Relaxed structures: Rb2TeBr4I2

In Rb2TeBr4I2, every Rb atom was replaced by K or Cs. Each began in the structure of Rb2TeBr4I2, and the atoms and the lattice relaxed within its symmetry.

Rb2TeBr4I2 (I4/m), relaxed in LDA (GPAW):
{"group": "I4/m", "cell": {"a": 7.389, "c": 11.215}, "sites": [["Br", "8h", 0.1951, 0.6991, 0.5], ["I", "4e", 0, 0, 0.2595], ["Rb", "4d", 0, 0.5, 0.25], ["Te", "2a", 0, 0, 0]]}

Rb2TeBr4I2 (I4/m), relaxed in SOGGA11 (VASP):
{"group": "I4/m", "cell": {"a": 8.617, "c": 12.661}, "sites": [["Br", "8h", 0.1726, 0.2665, 0], ["I", "4e", 0, 0, 0.2352], ["Rb", "4d", 0, 0.5, 0.25], ["Te", "2a", 0, 0, 0]]}

Rb2TeBr4I2 (I4/m), relaxed in SCAN (VASP):
{"group": "I4/m", "cell": {"a": 7.737, "c": 11.532}, "sites": [["Br", "8h", 0.1936, 0.2945, 0], ["I", "4e", 0, 0, 0.2557], ["Rb", "4d", 0, 0.5, 0.25], ["Te", "2a", 0, 0, 0]]}

Rb2TeBr4I2 (I4/m), relaxed in HISS (our DFT code):
{"group": "I4/m", "cell": {"a": 7.865, "c": 11.481}, "sites": [["Br", "8h", 0.1839, 0.2889, 0], ["I", "4e", 0, 0, 0.2543], ["Rb", "4d", 0, 0.5, 0.25], ["Te", "2a", 0, 0, 0]]}

K2TeBr4I2 (I4/m), relaxed in LDA (GPAW):
{"group": "I4/m", "cell": {"a": 7.225, "c": 11.237}, "sites": [["Br", "8h", 0.1788, 0.6878, 0.5], ["I", "4e", 0, 0, 0.2586], ["K", "4d", 0, 0.5, 0.25], ["Te", "2a", 0, 0, 0]]}

K2TeBr4I2 (I4/m), relaxed in SOGGA11 (VASP):
{"group": "I4/m", "cell": {"a": 8.447, "c": 12.374}, "sites": [["Br", "8h", 0.1515, 0.2856, 0], ["I", "4e", 0, 0, 0.2401], ["K", "4d", 0, 0.5, 0.25], ["Te", "2a", 0, 0, 0]]}

K2TeBr4I2 (I4/m), relaxed in SCAN (VASP):
{"group": "I4/m", "cell": {"a": 7.567, "c": 11.518}, "sites": [["Br", "8h", 0.1798, 0.312, 0], ["I", "4e", 0, 0, 0.2558], ["K", "4d", 0, 0.5, 0.25], ["Te", "2a", 0, 0, 0]]}

K2TeBr4I2 (I4/m), relaxed in HISS (our DFT code):
{"group": "I4/m", "cell": {"a": 7.739, "c": 11.381}, "sites": [["Br", "8h", 0.1699, 0.3036, 0], ["I", "4e", 0, 0, 0.2561], ["K", "4d", 0, 0.5, 0.25], ["Te", "2a", 0, 0, 0]]}

Cs2TeBr4I2 (I4/mmm), relaxed in LDA (GPAW):
{"group": "I4/mmm", "cell": {"a": 7.737, "c": 10.694}, "sites": [["Br", "8h", 0.2459, 0.2459, 0], ["Cs", "4d", 0, 0.5, 0.25], ["I", "4e", 0, 0, 0.2711], ["Te", "2a", 0, 0, 0]]}

Cs2TeBr4I2 (I4/mmm), relaxed in SOGGA11 (VASP):
{"group": "I4/mmm", "cell": {"a": 9.028, "c": 12.522}, "sites": [["Br", "8h", 0.2149, 0.2149, 0], ["Cs", "4d", 0, 0.5, 0.25], ["I", "4e", 0, 0, 0.2378], ["Te", "2a", 0, 0, 0]]}

Cs2TeBr4I2 (I4/mmm), relaxed in SCAN (VASP):
{"group": "I4/mmm", "cell": {"a": 8.064, "c": 11.14}, "sites": [["Br", "8h", 0.2393, 0.2393, 0], ["Cs", "4d", 0, 0.5, 0.25], ["I", "4e", 0, 0, 0.2641], ["Te", "2a", 0, 0, 0]]}

Cs2TeBr4I2 (I4/mmm), relaxed in HISS (our DFT code):
{"group": "I4/mmm", "cell": {"a": 8.109, "c": 11.211}, "sites": [["Br", "8h", 0.235, 0.235, 0], ["Cs", "4d", 0, 0.5, 0.25], ["I", "4e", 0, 0, 0.2601], ["Te", "2a", 0, 0, 0]]}

K2TeBr4I2 (I4/m), held on the lattice of Rb2TeBr4I2, relaxed in r2SCAN (our DFT code):
{"group": "I4/m", "cell": {"a": 7.789, "c": 11.598}, "sites": [["Br", "8h", 0.1702, 0.3062, 0], ["I", "4e", 0, 0, 0.2551], ["K", "4d", 0, 0.5, 0.25], ["Te", "2a", 0, 0, 0]]}

K2TeBr4I2 (I4/m), held on the lattice of Rb2TeBr4I2, relaxed in PBEsol (our DFT code):
{"group": "I4/m", "cell": {"a": 7.674, "c": 11.348}, "sites": [["Br", "8h", 0.1754, 0.3072, 0], ["I", "4e", 0, 0, 0.2585], ["K", "4d", 0, 0.5, 0.25], ["Te", "2a", 0, 0, 0]]}

K2TeBr4I2 (I4/m), held on the lattice of Rb2TeBr4I2, relaxed in LDA (GPAW):
{"group": "I4/m", "cell": {"a": 7.389, "c": 11.213}, "sites": [["Br", "8h", 0.1821, 0.3161, 0], ["I", "4e", 0, 0, 0.2599], ["K", "4d", 0, 0.5, 0.25], ["Te", "2a", 0, 0, 0]]}

K2TeBr4I2 (I4/m), held on the lattice of Rb2TeBr4I2, relaxed in SOGGA11 (VASP):
{"group": "I4/m", "cell": {"a": 8.62, "c": 12.663}, "sites": [["Br", "8h", 0.141, 0.2847, 0], ["I", "4e", 0, 0, 0.236], ["K", "4d", 0, 0.5, 0.25], ["Te", "2a", 0, 0, 0]]}

K2TeBr4I2 (I4/m), held on the lattice of Rb2TeBr4I2, relaxed in SCAN (VASP):
{"group": "I4/m", "cell": {"a": 7.737, "c": 11.533}, "sites": [["Br", "8h", 0.1729, 0.3077, 0], ["I", "4e", 0, 0, 0.256], ["K", "4d", 0, 0.5, 0.25], ["Te", "2a", 0, 0, 0]]}

K2TeBr4I2 (I4/m), held on the lattice of Rb2TeBr4I2, relaxed in HSE06 (our DFT code):
{"group": "I4/m", "cell": {"a": 7.938, "c": 11.597}, "sites": [["Br", "8h", 0.1591, 0.3022, 0], ["I", "4e", 0, 0, 0.2533], ["K", "4d", 0, 0.5, 0.25], ["Te", "2a", 0, 0, 0]]}

K2TeBr4I2 (I4/m), held on the lattice of Rb2TeBr4I2, relaxed in HISS (our DFT code):
{"group": "I4/m", "cell": {"a": 7.87, "c": 11.481}, "sites": [["Br", "8h", 0.1613, 0.3021, 0], ["I", "4e", 0, 0, 0.2545], ["K", "4d", 0, 0.5, 0.25], ["Te", "2a", 0, 0, 0]]}
